Relaxed structures from a DFT study of Zr on Mo's site beside a vacancy of Se in free-standing monolayer 2H-MoSe2

They can include metastable forms and reference structures, such as a clean host or a free molecule. Learned potentials proposed many of the starting structures, and made any amorphous part.

A slab (Mo35Se71Zr, charge +2, net moment 4 μB), relaxed in r2SCAN+rVV10:
107
Lattice="19.822 0 0 -9.911 17.1663 0 0 0 19" pbc="T T F"
Se 3.327 1.912 7.827
Se 16.495 1.913 7.834
Se -0.003 2.037 7.806
Se -1.695 4.839 7.775
Se 1.692 4.839 7.772
Se -8.185 16.155 7.847
Se 8.182 16.155 7.85
Se 6.618 1.919 7.884
Se 9.912 1.916 7.893
Se 13.206 1.919 7.89
Se 4.968 4.777 7.879
Se 8.265 4.773 7.897
Se 11.558 4.773 7.899
Se 14.854 4.778 7.884
Se -3.32 7.645 7.878
Se 3.319 7.646 7.876
Se 6.614 7.632 7.891
Se 9.911 7.63 7.9
Se 13.208 7.631 7.894
Se -0.001 7.652 7.865
Se -4.954 10.484 7.893
Se -1.653 10.497 7.881
Se 1.652 10.498 7.881
Se 4.954 10.485 7.893
Se 8.261 10.486 7.902
Se 11.56 10.485 7.902
Se -6.58 13.317 7.882
Se -3.295 13.347 7.892
Se 3.295 13.348 7.893
Se 6.578 13.318 7.884
Se 0 13.353 7.886
Se 9.91 13.355 7.915
Se -4.909 16.201 7.869
Se -1.639 16.216 7.889
Se 1.641 16.217 7.891
Se 4.91 16.203 7.874
Mo -1.672 2.988 9.413
Mo 1.671 2.986 9.408
Zr 0 0.047 9.513
Mo 3.359 0.002 9.512
Mo 6.618 0.008 9.542
Mo 13.205 0.008 9.547
Mo 16.463 0.003 9.518
Mo 4.94 2.863 9.529
Mo 14.882 2.865 9.536
Mo -3.294 5.728 9.529
Mo -0.001 5.69 9.476
Mo 3.293 5.727 9.524
Mo -1.657 8.585 9.533
Mo 1.657 8.584 9.532
Mo 4.958 8.579 9.55
Mo 0 11.443 9.545
Mo -4.95 14.305 9.548
Mo -1.646 14.306 9.549
Mo 9.911 0.01 9.553
Mo 8.26 2.864 9.553
Mo 11.562 2.864 9.556
Mo 6.605 5.727 9.55
Mo 9.911 5.726 9.559
Mo 13.216 5.728 9.555
Mo 8.257 8.58 9.559
Mo 11.564 8.58 9.56
Mo 14.863 8.58 9.552
Mo -6.6 11.433 9.558
Mo -3.299 11.438 9.551
Mo 3.298 11.438 9.551
Mo 6.599 11.432 9.559
Mo 9.911 11.443 9.563
Mo -8.2 14.261 9.556
Mo 1.645 14.307 9.551
Mo 4.949 14.306 9.551
Mo 8.2 14.26 9.557
Se 3.201 1.927 11.134
Se 16.622 1.929 11.14
Se 6.589 1.916 11.201
Se 9.91 1.913 11.218
Se 13.232 1.917 11.206
Se 1.617 4.747 11.164
Se -1.616 4.75 11.169
Se 4.941 4.768 11.191
Se 8.256 4.77 11.214
Se 11.564 4.771 11.217
Se 14.88 4.771 11.197
Se -3.296 7.625 11.2
Se 0 7.599 11.164
Se 3.296 7.623 11.197
Se 6.603 7.627 11.217
Se 9.91 7.629 11.221
Se 13.218 7.628 11.22
Se -4.946 10.481 11.215
Se -1.646 10.481 11.205
Se 1.646 10.481 11.205
Se 4.944 10.48 11.215
Se 8.257 10.485 11.22
Se 11.565 10.486 11.221
Se -6.574 13.327 11.226
Se -0.001 13.348 11.21
Se 3.295 13.349 11.209
Se 6.574 13.326 11.228
Se -3.296 13.35 11.208
Se 9.912 13.364 11.205
Se -8.18 16.201 11.216
Se -4.933 16.223 11.201
Se -1.649 16.217 11.208
Se 1.646 16.217 11.211
Se 4.932 16.223 11.206
Se 8.183 16.199 11.218

A slab (Mo35Se71Zr, charge +2, net moment 2 μB), relaxed in r2SCAN+rVV10:
107
Lattice="19.822 0 0 -9.911 17.1663 0 0 0 19" pbc="T T F"
Se 3.329 1.911 7.824
Se 16.493 1.921 7.831
Se -0.006 2.036 7.8
Se -1.698 4.836 7.783
Se 1.692 4.844 7.769
Se -8.181 16.15 7.842
Se 8.184 16.149 7.84
Se 6.62 1.92 7.889
Se 9.912 1.917 7.899
Se 13.203 1.921 7.891
Se 4.969 4.779 7.882
Se 8.264 4.775 7.904
Se 11.558 4.776 7.908
Se 14.851 4.777 7.891
Se -3.319 7.647 7.881
Se 3.319 7.648 7.88
Se 6.614 7.633 7.899
Se 9.91 7.63 7.909
Se 13.206 7.633 7.899
Se -0.002 7.654 7.867
Se -4.953 10.482 7.899
Se -1.652 10.499 7.885
Se 1.653 10.5 7.885
Se 4.952 10.484 7.899
Se 8.259 10.483 7.907
Se 11.561 10.483 7.908
Se -6.575 13.313 7.883
Se -3.291 13.347 7.896
Se 3.294 13.349 7.898
Se 6.575 13.314 7.885
Se 9.912 13.349 7.916
Se 0.002 13.353 7.891
Se -4.905 16.199 7.871
Se -1.637 16.217 7.892
Se 1.643 16.218 7.896
Se 4.914 16.205 7.876
Mo -1.674 2.975 9.417
Mo 1.67 2.987 9.4
Zr -0.007 0.047 9.501
Mo 3.359 0.001 9.51
Mo 6.619 0.007 9.545
Mo 13.208 0.012 9.55
Mo 16.469 0.013 9.513
Mo 4.937 2.865 9.53
Mo 14.88 2.86 9.538
Mo -3.296 5.734 9.534
Mo 0 5.691 9.476
Mo 3.293 5.727 9.526
Mo -1.658 8.586 9.536
Mo 1.656 8.586 9.536
Mo 0.001 11.444 9.55
Mo -4.949 14.303 9.55
Mo 9.911 0.011 9.559
Mo 8.262 2.866 9.56
Mo 11.562 2.864 9.563
Mo 6.604 5.728 9.557
Mo 9.909 5.726 9.568
Mo 13.216 5.732 9.562
Mo 4.957 8.58 9.557
Mo 8.257 8.581 9.568
Mo 11.565 8.58 9.569
Mo 14.863 8.577 9.558
Mo -6.599 11.433 9.563
Mo -3.298 11.439 9.556
Mo 3.299 11.44 9.556
Mo 6.599 11.432 9.564
Mo 9.91 11.44 9.568
Mo -8.195 14.259 9.554
Mo -1.642 14.309 9.554
Mo 1.645 14.308 9.555
Mo 4.952 14.306 9.554
Mo 8.196 14.257 9.554
Se 3.195 1.925 11.131
Se 16.627 1.933 11.144
Se 6.586 1.918 11.203
Se 9.91 1.913 11.225
Se 13.232 1.917 11.212
Se 1.616 4.744 11.163
Se -1.619 4.752 11.164
Se 4.937 4.767 11.195
Se 8.252 4.771 11.223
Se 11.565 4.772 11.224
Se 14.88 4.768 11.199
Se -3.294 7.627 11.206
Se 0 7.597 11.165
Se 3.293 7.621 11.201
Se 6.601 7.627 11.225
Se 9.909 7.629 11.23
Se 13.218 7.63 11.229
Se -4.944 10.481 11.22
Se -1.645 10.482 11.21
Se 1.646 10.481 11.209
Se 4.944 10.48 11.222
Se 8.256 10.487 11.228
Se 11.565 10.487 11.227
Se -6.573 13.329 11.229
Se 0.001 13.348 11.216
Se 6.575 13.329 11.231
Se -3.294 13.352 11.211
Se 3.296 13.353 11.213
Se 9.912 13.365 11.203
Se -8.184 16.2 11.209
Se -4.934 16.224 11.2
Se -1.649 16.219 11.214
Se 1.651 16.219 11.214
Se 4.942 16.229 11.204
Se 8.19 16.2 11.214

A slab (Mo35Se71Zr, charge +2, net moment 6 μB), relaxed in r2SCAN+rVV10:
107
Lattice="19.822 0 0 -9.911 17.1663 0 0 0 19" pbc="T T F"
Se 3.41 1.858 7.768
Se 16.411 1.859 7.771
Se -0.002 2.034 7.822
Se -1.674 4.894 7.76
Se 1.672 4.895 7.76
Se -0.001 7.705 7.845
Se 6.648 1.908 7.873
Se 9.911 1.909 7.888
Se 13.174 1.908 7.875
Se 4.985 4.781 7.854
Se 8.272 4.775 7.89
Se 11.55 4.774 7.891
Se 14.837 4.781 7.857
Se 6.619 7.639 7.889
Se 9.911 7.635 7.903
Se 13.202 7.639 7.89
Se -3.329 7.668 7.864
Se 3.328 7.668 7.863
Se -4.959 10.492 7.898
Se -1.656 10.51 7.886
Se 1.656 10.51 7.886
Se 4.958 10.493 7.898
Se 8.263 10.487 7.909
Se 11.558 10.487 7.909
Se -6.579 13.315 7.887
Se -3.292 13.342 7.899
Se 3.291 13.343 7.9
Se 6.578 13.315 7.889
Se 0 13.35 7.894
Se 9.91 13.352 7.926
Se -8.186 16.147 7.856
Se 8.185 16.148 7.857
Se -4.891 16.177 7.866
Se -1.633 16.206 7.889
Se 1.633 16.206 7.89
Se 4.891 16.178 7.869
Mo 1.81 2.939 9.317
Mo 18.01 2.941 9.32
Zr 0 0.05 9.529
Mo 6.627 0.002 9.539
Mo 13.194 0.002 9.542
Mo 4.961 2.856 9.502
Mo 8.269 2.864 9.549
Mo 14.861 2.856 9.505
Mo -3.309 5.737 9.494
Mo 3.309 5.737 9.492
Mo 6.61 5.726 9.54
Mo 13.211 5.726 9.541
Mo -0.001 5.781 9.463
Mo -1.66 8.592 9.53
Mo 1.659 8.591 9.529
Mo 4.962 8.585 9.549
Mo -6.525 17.145 9.507
Mo 6.526 17.146 9.51
Mo 9.911 0.007 9.555
Mo 11.552 2.864 9.55
Mo 9.911 5.727 9.557
Mo 8.257 8.581 9.564
Mo 11.564 8.581 9.564
Mo 14.859 8.585 9.55
Mo -6.604 11.435 9.567
Mo -3.302 11.439 9.559
Mo 0 11.445 9.553
Mo 3.302 11.438 9.559
Mo 6.603 11.435 9.567
Mo 9.911 11.441 9.574
Mo -8.195 14.253 9.565
Mo -4.947 14.297 9.555
Mo -1.644 14.304 9.557
Mo 1.643 14.304 9.558
Mo 4.946 14.297 9.556
Mo 8.195 14.254 9.566
Se 3.24 1.908 11.126
Se 16.581 1.909 11.13
Se -1.625 4.729 11.097
Se 1.624 4.729 11.093
Se 6.597 1.919 11.191
Se 9.91 1.913 11.218
Se 13.224 1.919 11.193
Se 4.94 4.761 11.167
Se 8.255 4.771 11.21
Se 11.565 4.772 11.211
Se 14.881 4.762 11.169
Se -3.302 7.615 11.188
Se 0 7.632 11.173
Se 3.301 7.614 11.186
Se 6.602 7.62 11.215
Se 9.91 7.627 11.223
Se 13.218 7.621 11.216
Se -4.948 10.478 11.222
Se -1.65 10.481 11.211
Se 1.65 10.481 11.211
Se 4.948 10.477 11.222
Se 8.257 10.481 11.23
Se 11.564 10.482 11.231
Se -6.571 13.325 11.239
Se -3.293 13.347 11.217
Se -0.001 13.347 11.22
Se 3.292 13.346 11.218
Se 6.571 13.325 11.24
Se 9.911 13.363 11.213
Se -8.171 16.2 11.22
Se -4.918 16.214 11.204
Se -1.645 16.217 11.213
Se 1.644 16.217 11.214
Se 4.918 16.214 11.205
Se 8.173 16.2 11.221

A slab (Mo35Se71Zr, net moment 2 μB), relaxed in r2SCAN+rVV10:
107
Lattice="19.822 0 0 -9.911 17.1663 0 0 0 19" pbc="T T F"
Se 3.332 1.925 7.84
Se 16.489 1.926 7.843
Se -0.001 2.016 7.758
Se -1.693 4.807 7.813
Se 1.692 4.807 7.811
Se -8.194 16.15 7.849
Se 6.619 1.916 7.906
Se 9.912 1.915 7.922
Se 13.204 1.916 7.909
Se 4.969 4.778 7.903
Se 8.264 4.774 7.921
Se 11.559 4.774 7.923
Se 14.853 4.778 7.906
Se -3.315 7.641 7.896
Se 0 7.642 7.88
Se 3.314 7.642 7.895
Se 6.613 7.633 7.919
Se 9.911 7.631 7.93
Se 13.209 7.632 7.92
Se -4.951 10.483 7.917
Se -1.651 10.494 7.902
Se 1.651 10.494 7.902
Se 4.951 10.483 7.917
Se 8.26 10.488 7.924
Se 11.561 10.488 7.924
Se -6.571 13.317 7.896
Se -3.292 13.348 7.909
Se 3.292 13.348 7.91
Se 6.571 13.317 7.898
Se 0 13.352 7.909
Se 9.911 13.36 7.94
Se -4.921 16.21 7.894
Se -1.639 16.214 7.906
Se 1.641 16.214 7.907
Se 4.922 16.21 7.897
Se 8.193 16.15 7.851
Mo -1.65 2.915 9.425
Mo 1.65 2.915 9.422
Mo 3.326 0.028 9.516
Mo 16.496 0.029 9.519
Zr 0 0.091 9.503
Mo 4.946 2.865 9.547
Mo -3.296 5.731 9.546
Mo 0 5.689 9.49
Mo 3.296 5.731 9.544
Mo -1.654 8.58 9.55
Mo 1.654 8.58 9.549
Mo 6.624 0.003 9.559
Mo 9.911 0 9.572
Mo 13.198 0.004 9.562
Mo 8.256 2.867 9.576
Mo 11.566 2.867 9.578
Mo 14.876 2.866 9.551
Mo 6.608 5.726 9.574
Mo 9.911 5.723 9.584
Mo 13.214 5.727 9.576
Mo -4.952 8.577 9.573
Mo 4.952 8.577 9.572
Mo 8.256 8.585 9.584
Mo 11.566 8.585 9.584
Mo -6.599 11.435 9.577
Mo -3.295 11.441 9.568
Mo 0 11.44 9.562
Mo 3.295 11.441 9.569
Mo 6.599 11.435 9.578
Mo 9.911 11.443 9.582
Mo -8.183 14.269 9.565
Mo -4.945 14.3 9.562
Mo -1.647 14.308 9.567
Mo 1.647 14.308 9.568
Mo 4.945 14.3 9.564
Mo 8.183 14.269 9.566
Se 3.206 1.93 11.153
Se 6.587 1.911 11.218
Se 9.91 1.91 11.231
Se 13.234 1.911 11.221
Se 16.617 1.931 11.156
Se -1.615 4.72 11.159
Se 1.615 4.72 11.158
Se 4.938 4.766 11.21
Se 8.253 4.769 11.237
Se 11.567 4.769 11.238
Se 14.884 4.767 11.213
Se -3.289 7.62 11.218
Se 0 7.586 11.179
Se 3.289 7.619 11.217
Se 6.6 7.628 11.237
Se 9.911 7.631 11.24
Se 13.222 7.628 11.238
Se -4.942 10.482 11.23
Se -1.645 10.478 11.219
Se 1.644 10.477 11.219
Se 4.942 10.481 11.23
Se 8.257 10.493 11.241
Se 11.565 10.494 11.241
Se -6.57 13.335 11.241
Se -0.001 13.347 11.223
Se 6.57 13.334 11.242
Se -3.295 13.353 11.224
Se 3.295 13.353 11.225
Se 9.911 13.379 11.205
Se -8.2 16.21 11.217
Se -4.955 16.235 11.198
Se -1.651 16.214 11.227
Se 1.65 16.214 11.229
Se 4.955 16.235 11.201
Se 8.202 16.21 11.219

A slab (Mo35Se71Zr), relaxed in r2SCAN+rVV10:
107
Lattice="19.822 0 0 -9.911 17.1663 0 0 0 19" pbc="T T F"
Se 0 1.997 7.683
Se 3.318 1.929 7.91
Se 16.503 1.929 7.908
Se -1.678 4.794 7.864
Se 1.679 4.793 7.865
Se 0 7.656 7.926
Se 6.618 1.914 7.979
Se 9.911 1.916 8
Se 13.203 1.914 7.978
Se 4.971 4.775 7.967
Se 8.265 4.771 7.997
Se 11.557 4.771 7.996
Se 14.851 4.775 7.966
Se -3.314 7.638 7.954
Se 3.315 7.638 7.955
Se 6.615 7.63 7.991
Se 9.911 7.63 8.007
Se 13.207 7.63 7.99
Se -4.953 10.483 7.989
Se -1.653 10.501 7.964
Se 1.653 10.501 7.964
Se 4.954 10.483 7.99
Se 8.266 10.491 8.001
Se 11.557 10.492 8.001
Se -6.569 13.318 7.974
Se 6.57 13.318 7.975
Se -3.291 13.351 7.98
Se 0 13.357 7.98
Se 3.291 13.351 7.98
Se 9.912 13.381 8.016
Se -8.203 16.173 7.966
Se -4.916 16.213 7.971
Se -1.637 16.216 7.98
Se 1.637 16.216 7.979
Se 4.917 16.213 7.971
Se 8.205 16.174 7.967
Mo -1.59 2.883 9.465
Mo 1.589 2.883 9.466
Mo 0 5.705 9.531
Mo 3.329 0.029 9.594
Mo 6.631 0.004 9.636
Mo 9.911 -0.001 9.649
Mo 13.192 0.004 9.635
Mo 16.494 0.029 9.593
Zr 0.002 0.257 9.604
Mo 4.94 2.866 9.613
Mo 14.881 2.866 9.611
Mo -3.291 5.72 9.593
Mo 3.292 5.72 9.595
Mo 6.606 5.723 9.645
Mo 13.216 5.724 9.644
Mo -4.949 8.572 9.638
Mo -1.652 8.582 9.605
Mo 1.652 8.581 9.605
Mo 4.949 8.572 9.639
Mo -3.293 11.442 9.637
Mo 0 11.442 9.628
Mo 3.294 11.443 9.637
Mo -8.174 14.28 9.648
Mo -4.942 14.3 9.638
Mo -1.647 14.31 9.64
Mo 1.648 14.31 9.64
Mo 4.941 14.3 9.637
Mo 8.176 14.281 9.647
Mo 8.252 2.866 9.653
Mo 11.57 2.866 9.653
Mo 9.911 5.721 9.661
Mo 8.255 8.587 9.66
Mo 11.567 8.586 9.659
Mo -6.603 11.435 9.652
Mo 6.604 11.435 9.652
Mo 9.911 11.459 9.661
Se 3.17 1.948 11.21
Se 16.651 1.949 11.21
Se -1.585 4.699 11.2
Se 1.585 4.7 11.2
Se 0 7.587 11.232
Se 6.578 1.913 11.294
Se 9.911 1.911 11.306
Se 13.244 1.913 11.294
Se 4.924 4.765 11.276
Se 8.25 4.769 11.313
Se 11.572 4.769 11.312
Se 14.897 4.765 11.274
Se -3.278 7.604 11.273
Se 3.278 7.604 11.274
Se 6.594 7.624 11.308
Se 9.911 7.63 11.316
Se 13.228 7.624 11.308
Se -4.937 10.476 11.298
Se -1.643 10.472 11.283
Se 1.643 10.473 11.283
Se 4.938 10.476 11.298
Se 8.258 10.494 11.317
Se 11.564 10.494 11.316
Se -6.56 13.33 11.317
Se -3.292 13.35 11.298
Se 0 13.345 11.293
Se 6.561 13.33 11.316
Se 3.292 13.35 11.298
Se 9.912 13.395 11.286
Se -8.202 16.225 11.266
Se -4.946 16.236 11.275
Se -1.648 16.214 11.305
Se 1.648 16.214 11.305
Se 4.946 16.236 11.274
Se 8.204 16.225 11.264

A slab (Mo35Se71Zr, net moment 4 μB), relaxed in r2SCAN+rVV10:
107
Lattice="19.822 0 0 -9.911 17.1663 0 0 0 19" pbc="T T F"
Se 3.368 1.879 7.799
Se 16.453 1.88 7.804
Se -0.004 2.029 7.828
Se -1.681 4.878 7.764
Se 1.679 4.878 7.762
Se -8.185 16.165 7.847
Se 8.182 16.164 7.849
Se 6.633 1.909 7.876
Se 9.912 1.91 7.892
Se 13.19 1.911 7.88
Se 4.971 4.779 7.87
Se 8.266 4.773 7.892
Se 11.556 4.773 7.894
Se 14.849 4.78 7.873
Se 6.614 7.637 7.894
Se 9.911 7.633 7.9
Se 13.207 7.638 7.896
Se -3.32 7.661 7.875
Se -0.001 7.667 7.866
Se 3.319 7.661 7.872
Se -4.955 10.492 7.897
Se -1.654 10.502 7.888
Se 1.652 10.502 7.888
Se 4.954 10.492 7.896
Se 8.259 10.491 7.907
Se 11.562 10.491 7.909
Se -6.6 13.331 7.905
Se -3.295 13.343 7.895
Se 3.294 13.344 7.896
Se 6.598 13.33 7.906
Se 9.91 13.349 7.909
Se 0 13.351 7.893
Se -4.901 16.185 7.871
Se -1.637 16.209 7.89
Se 1.638 16.209 7.891
Se 4.902 16.187 7.876
Mo 1.749 2.974 9.358
Mo 18.07 2.976 9.363
Zr -0.002 0.02 9.53
Mo 6.624 0.003 9.541
Mo 13.197 0.004 9.543
Mo 4.955 2.853 9.511
Mo 8.262 2.863 9.548
Mo 14.866 2.856 9.516
Mo -3.301 5.74 9.51
Mo -0.001 5.725 9.48
Mo 3.3 5.739 9.506
Mo 6.607 5.725 9.542
Mo 13.213 5.726 9.545
Mo -1.656 8.592 9.535
Mo 1.656 8.59 9.534
Mo 4.956 8.586 9.55
Mo -6.538 17.148 9.515
Mo 6.538 17.15 9.52
Mo 9.911 0.004 9.551
Mo 11.559 2.864 9.551
Mo 9.91 5.725 9.554
Mo -4.957 8.587 9.552
Mo 8.26 8.581 9.559
Mo 11.56 8.582 9.56
Mo -6.595 11.432 9.563
Mo -3.301 11.441 9.555
Mo -0.001 11.445 9.551
Mo 3.3 11.441 9.555
Mo 6.595 11.431 9.563
Mo 9.91 11.446 9.567
Mo -4.939 14.3 9.553
Mo -1.647 14.303 9.553
Mo 1.646 14.303 9.553
Mo 4.938 14.299 9.554
Mo 8.249 14.281 9.563
Mo 11.571 14.282 9.563
Se 3.225 1.914 11.128
Se 16.595 1.915 11.135
Se -1.629 4.735 11.138
Se 1.629 4.732 11.134
Se 6.593 1.916 11.194
Se 9.91 1.911 11.21
Se 13.228 1.917 11.197
Se 4.936 4.762 11.171
Se 8.254 4.77 11.206
Se 11.566 4.771 11.208
Se 14.884 4.765 11.176
Se -3.297 7.621 11.194
Se 0 7.61 11.17
Se 3.297 7.619 11.192
Se 6.603 7.624 11.209
Se 9.91 7.627 11.217
Se 13.218 7.626 11.211
Se -4.946 10.482 11.218
Se -1.648 10.483 11.208
Se 1.647 10.482 11.207
Se 4.945 10.481 11.218
Se 8.255 10.485 11.22
Se 11.566 10.487 11.219
Se -6.592 13.339 11.214
Se -3.295 13.348 11.214
Se -0.001 13.349 11.212
Se 3.293 13.347 11.214
Se 6.591 13.338 11.216
Se 9.911 13.355 11.224
Se -8.175 16.213 11.235
Se -4.922 16.214 11.203
Se -1.647 16.216 11.207
Se 1.645 16.215 11.208
Se 4.921 16.213 11.204
Se 8.176 16.21 11.238

A slab (Mo35Se71Zr, charge +1, net moment 3 μB), relaxed in r2SCAN+rVV10:
107
Lattice="19.822 0 0 -9.911 17.1663 0 0 0 19" pbc="T T F"
Se 3.332 1.93 7.838
Se 16.492 1.911 7.823
Se -0.002 2.03 7.765
Se -1.692 4.845 7.768
Se 1.698 4.812 7.801
Se -8.194 16.148 7.835
Se 8.184 16.154 7.846
Se 6.619 1.919 7.898
Se 9.907 1.917 7.909
Se 13.201 1.92 7.892
Se 4.97 4.778 7.896
Se 8.263 4.776 7.913
Se 11.556 4.775 7.912
Se 14.85 4.779 7.886
Se -3.319 7.648 7.885
Se 3.318 7.645 7.882
Se 6.615 7.631 7.909
Se 9.91 7.63 7.919
Se 13.207 7.634 7.907
Se 0.002 7.651 7.868
Se -4.954 10.486 7.907
Se -1.654 10.499 7.89
Se 1.651 10.497 7.89
Se 4.951 10.481 7.904
Se 8.261 10.484 7.915
Se 11.562 10.484 7.914
Se -6.576 13.318 7.893
Se 3.29 13.346 7.899
Se 6.574 13.313 7.886
Se -3.295 13.35 7.901
Se -0.004 13.353 7.897
Se 9.91 13.35 7.921
Se -4.926 16.213 7.889
Se -1.644 16.217 7.898
Se 1.635 16.216 7.897
Se 4.901 16.197 7.87
Mo 1.657 2.929 9.427
Mo -1.658 2.98 9.387
Mo 3.319 0.03 9.513
Mo 13.202 0.007 9.548
Zr 0.024 0.076 9.496
Mo 4.95 2.866 9.544
Mo 14.884 2.864 9.53
Mo -3.293 5.724 9.527
Mo -0.002 5.691 9.475
Mo 3.297 5.738 9.536
Mo -1.654 8.585 9.538
Mo 1.657 8.582 9.538
Mo 6.548 17.162 9.505
Mo 6.62 0.008 9.553
Mo 9.909 0.006 9.563
Mo 8.256 2.87 9.569
Mo 11.563 2.864 9.566
Mo 6.608 5.728 9.568
Mo 9.911 5.724 9.576
Mo 13.217 5.728 9.563
Mo 4.954 8.578 9.562
Mo 8.256 8.584 9.576
Mo 11.565 8.582 9.575
Mo 14.866 8.579 9.562
Mo -6.602 11.434 9.57
Mo -3.298 11.442 9.56
Mo -0.001 11.442 9.553
Mo 3.297 11.44 9.558
Mo 6.597 11.433 9.567
Mo 9.913 11.441 9.573
Mo -8.199 14.267 9.558
Mo -4.948 14.303 9.556
Mo -1.649 14.31 9.559
Mo 1.644 14.307 9.557
Mo 4.946 14.304 9.551
Mo 8.194 14.261 9.554
Se 16.637 1.924 11.122
Se 3.208 1.937 11.151
Se 6.591 1.912 11.216
Se 9.91 1.911 11.225
Se 13.24 1.916 11.206
Se -1.611 4.736 11.157
Se 1.619 4.735 11.153
Se 4.939 4.77 11.203
Se 8.255 4.771 11.232
Se 11.57 4.769 11.227
Se 14.887 4.764 11.196
Se -3.29 7.618 11.202
Se 0.001 7.592 11.166
Se 3.291 7.625 11.21
Se 6.601 7.629 11.231
Se 9.91 7.629 11.235
Se 13.222 7.627 11.23
Se -4.944 10.482 11.223
Se -1.646 10.48 11.211
Se 1.645 10.479 11.21
Se 4.942 10.481 11.223
Se 8.256 10.491 11.232
Se 11.565 10.489 11.234
Se -6.576 13.335 11.231
Se -0.002 13.348 11.216
Se 6.573 13.332 11.23
Se -3.297 13.354 11.218
Se 3.294 13.352 11.214
Se 9.908 13.37 11.203
Se -8.201 16.205 11.22
Se -4.957 16.237 11.194
Se -1.652 16.217 11.22
Se 1.649 16.217 11.216
Se 4.936 16.224 11.2
Se 8.189 16.209 11.198

A slab (Mo35Se71Zr, charge +1, net moment 1 μB), relaxed in r2SCAN+rVV10:
107
Lattice="19.822 0 0 -9.911 17.1663 0 0 0 19" pbc="T T F"
Se 3.333 1.929 7.84
Se 16.493 1.911 7.824
Se -0.001 2.028 7.765
Se -1.69 4.844 7.769
Se 1.699 4.81 7.802
Se -8.194 16.147 7.832
Se 8.186 16.154 7.848
Se 6.619 1.919 7.899
Se 9.908 1.916 7.91
Se 13.202 1.919 7.894
Se 4.971 4.778 7.896
Se 8.264 4.775 7.913
Se 11.557 4.774 7.913
Se 14.851 4.778 7.887
Se -3.318 7.647 7.886
Se 3.319 7.645 7.882
Se 6.615 7.631 7.909
Se 9.911 7.629 7.92
Se 13.207 7.633 7.907
Se 0.003 7.65 7.868
Se -4.954 10.485 7.908
Se -1.653 10.499 7.89
Se 1.652 10.497 7.89
Se 4.952 10.481 7.905
Se 8.261 10.483 7.915
Se 11.562 10.483 7.915
Se -6.576 13.318 7.891
Se 3.291 13.346 7.9
Se 6.575 13.312 7.885
Se -3.295 13.351 7.902
Se -0.003 13.353 7.898
Se 9.913 13.35 7.924
Se -4.927 16.213 7.89
Se -1.644 16.216 7.898
Se 1.636 16.216 7.898
Se 4.903 16.196 7.871
Mo 1.656 2.927 9.428
Mo -1.656 2.979 9.388
Mo 3.32 0.03 9.514
Mo 13.203 0.006 9.548
Zr 0.029 0.074 9.496
Mo 4.951 2.867 9.545
Mo 14.886 2.863 9.531
Mo -3.293 5.723 9.527
Mo -0.001 5.691 9.476
Mo 3.298 5.738 9.536
Mo -1.653 8.584 9.538
Mo 1.658 8.582 9.538
Mo 6.547 17.162 9.507
Mo 6.62 0.006 9.554
Mo 9.909 0.005 9.563
Mo 8.257 2.869 9.569
Mo 11.564 2.863 9.566
Mo 6.609 5.727 9.568
Mo 9.911 5.723 9.576
Mo 13.218 5.727 9.563
Mo 4.954 8.577 9.562
Mo 8.257 8.583 9.576
Mo 11.566 8.581 9.576
Mo 14.865 8.578 9.563
Mo -6.602 11.435 9.57
Mo -3.297 11.442 9.56
Mo -0.001 11.442 9.553
Mo 3.298 11.44 9.559
Mo 6.599 11.433 9.567
Mo 9.912 11.44 9.574
Mo -8.195 14.265 9.559
Mo -4.95 14.304 9.557
Mo -1.648 14.31 9.559
Mo 1.645 14.307 9.557
Mo 4.948 14.303 9.552
Mo 8.191 14.257 9.555
Se 16.639 1.924 11.123
Se 3.209 1.936 11.151
Se 6.591 1.912 11.216
Se 9.911 1.911 11.226
Se 13.24 1.915 11.207
Se -1.61 4.736 11.157
Se 1.62 4.734 11.153
Se 4.94 4.771 11.204
Se 8.256 4.771 11.232
Se 11.571 4.768 11.227
Se 14.888 4.763 11.197
Se -3.29 7.618 11.202
Se 0.002 7.592 11.166
Se 3.291 7.625 11.21
Se 6.601 7.628 11.231
Se 9.911 7.629 11.235
Se 13.222 7.626 11.231
Se -4.944 10.482 11.223
Se -1.645 10.479 11.211
Se 1.645 10.479 11.21
Se 4.943 10.481 11.223
Se 8.256 10.49 11.233
Se 11.565 10.488 11.234
Se -6.575 13.334 11.234
Se -0.001 13.348 11.216
Se 6.573 13.331 11.232
Se -3.297 13.354 11.217
Se 3.295 13.351 11.214
Se 9.911 13.37 11.203
Se -8.201 16.204 11.224
Se -4.957 16.237 11.195
Se -1.652 16.217 11.221
Se 1.649 16.216 11.216
Se 4.937 16.223 11.202
Se 8.192 16.209 11.199
